Relaxed structures: Fm-3m ThN(100) on P4/mmm FeNi(001)

1 cell of ThN(100) on 2 of FeNi(001), with [01-1] along [110]; the film is strained by −3.2% and −3.2% in the plane and +2.6% along its normal. The learned potential PET-MAD placed the film on the substrate, for up to three pairs of terminations. DFT then relaxed up to 6 Å on each side of the interface, with the rest of the substrate held and the rest of the film rigid, and the same atoms of each slab alone.

The interface (8 Fe, 5 N, 8 Ni and 5 Th atoms), relaxed in r2SCAN+rVV10:
26
Lattice="2.4979 2.4979 0 -2.4979 2.4979 0 0 0 38.4" pbc="T T F"
Fe -1.249 1.249 6.502
Fe 1.249 1.249 6.502
Ni 0 0 8.27
Ni 0 2.498 8.27
Fe -1.249 1.249 10.037
Fe 1.249 1.249 10.037
Ni 0 0 11.805
Ni 0 2.498 11.805
Fe -1.249 1.249 13.573
Fe 1.249 1.249 13.573
Ni -2.497 2.498 15.347
Ni -0.001 2.498 15.347
Fe 1.249 1.257 17.101
Fe 1.249 3.739 17.101
Ni -2.481 2.498 18.825
Ni -0.015 2.498 18.829
Th 1.274 2.506 21.273
N -1.221 2.506 21.83
N 1.275 2.506 24.031
Th -1.223 2.507 24.179
N -1.224 2.506 26.814
Th 1.276 2.505 26.813
Th -1.22 2.499 29.377
N 1.278 2.504 29.535
N -1.22 2.507 31.865
Th 1.282 2.5 31.978

The strained slab of Fm-3m ThN(100) alone (5 N and 5 Th atoms), relaxed in r2SCAN+rVV10:
10
Lattice="2.4979 2.4979 0 -2.4979 2.4979 0 0 0 24" pbc="T T F"
N -1.223 2.503 6.82
Th 1.274 2.503 6.822
N 1.274 2.503 9.333
Th -1.224 2.503 9.415
N -1.225 2.503 11.997
Th 1.275 2.502 11.996
Th -1.221 2.497 14.561
N 1.277 2.501 14.719
N -1.221 2.504 17.049
Th 1.281 2.497 17.161

The interface (8 Fe, 5 N, 8 Ni and 5 Th atoms), relaxed in r2SCAN+rVV10:
26
Lattice="2.4979 2.4979 0 -2.4979 2.4979 0 0 0 40.32" pbc="T T F"
Ni 0 0 7.176
Ni 0 2.498 7.176
Fe -1.249 1.249 8.944
Fe 1.249 1.249 8.944
Ni 0 0 10.712
Ni 0 2.498 10.712
Fe -1.249 1.249 12.48
Fe 1.249 1.249 12.48
Ni 0 0 14.248
Ni 0 2.498 14.248
Fe 1.246 1.248 16.028
Fe 1.246 3.745 16.028
Ni -0.006 2.495 17.812
Ni 2.492 2.495 17.802
Fe 1.241 1.244 19.556
Fe 1.241 3.744 19.556
Th -2.48 2.508 22.442
N 0.019 2.508 23.019
N -2.482 2.507 25.233
Th 0.016 2.507 25.373
Th -2.483 2.506 28.013
N 0.014 2.507 28.014
Th 0.017 2.501 30.578
N -2.48 2.505 30.735
N 0.018 2.508 33.065
Th -2.477 2.501 33.178
